Relaxed surfaces of TiAl2OsRu2 (Pmma)

Miller indices refer to the conventional cell with roughly a = 4.3 Å, b = 3.0 Å, c = 12.8 Å. A slab's termination, or an adsorbate's site, needn't be the most stable one. Unless it was free, the lattice is the bulk crystal's, which may come from another functional.

A (001) slab (4 Al, 2 Os, 4 Ru and 2 Ti atoms), relaxed in RPBE with the first 4 atoms held:
12
Lattice="3.0675 0 0 0 4.3169 0 0 0 25.5235" pbc="T T F"
Ru 1.534 1.079 11.626
Al 0 3.238 11.646
Ti 0 1.079 13.745
Os 1.534 3.238 13.827
Ru 1.534 1.079 7.397
Al 0 3.238 7.45
Al 0 1.079 9.479
Ru 1.534 3.238 9.559
Os 1.534 1.079 15.952
Ti 0 3.238 16.077
Al 0 1.079 18.131
Ru 1.534 3.238 18.132

A (001) slab with N added as an adsorbate (8 Al, 1 N, 4 Os, 8 Ru and 4 Ti atoms), relaxed in RPBE with the first 16 atoms held:
25
Lattice="3.0675 4.3169 0 -3.0675 4.3169 0 0 0 25.5235" pbc="T T F"
Al 0 1.079 6.143
Ru -1.534 3.238 6.142
Ru 1.534 3.238 6.142
Al 0 5.396 6.143
Ti 0 3.238 8.197
Ti 0 7.555 8.197
Os -1.534 5.396 8.321
Os 1.534 5.396 8.321
Os -1.534 3.238 10.446
Os 1.534 3.238 10.446
Ti 0 1.079 10.528
Ti 0 5.396 10.528
Al 0 3.238 12.627
Ru -1.534 5.396 12.647
Ru 1.534 5.396 12.647
Al 0 7.555 12.627
Al 0 5.41 14.723
Al 0 1.076 14.766
Ru -1.521 3.248 14.777
Ru 1.521 3.248 14.777
Al 0 7.438 16.761
Al 0 3.391 16.901
Ru -1.624 5.402 16.974
Ru 1.624 5.402 16.974
N 0 1.675 18.002

A (001) slab with N added as an adsorbate (8 Al, 1 N, 4 Os, 8 Ru and 4 Ti atoms), relaxed in RPBE with the first 16 atoms held:
25
Lattice="3.0675 4.3169 0 -3.0675 4.3169 0 0 0 25.5235" pbc="T T F"
Al 0 1.079 6.143
Ru -1.534 3.238 6.142
Ru 1.534 3.238 6.142
Al 0 5.396 6.143
Ti 0 3.238 8.197
Ti 0 7.555 8.197
Os -1.534 5.396 8.321
Os 1.534 5.396 8.321
Os -1.534 3.238 10.446
Os 1.534 3.238 10.446
Ti 0 1.079 10.528
Ti 0 5.396 10.528
Al 0 3.238 12.627
Ru -1.534 5.396 12.647
Ru 1.534 5.396 12.647
Al 0 7.555 12.627
Al 0 5.396 14.703
Al 0 1.079 14.776
Ru -1.534 3.238 14.787
Ru 1.534 3.238 14.787
Al 0 3.353 16.827
Al 0 7.44 16.827
Ru -1.597 5.396 17.008
Ru 1.597 5.396 17.008
N 0 1.079 18.104
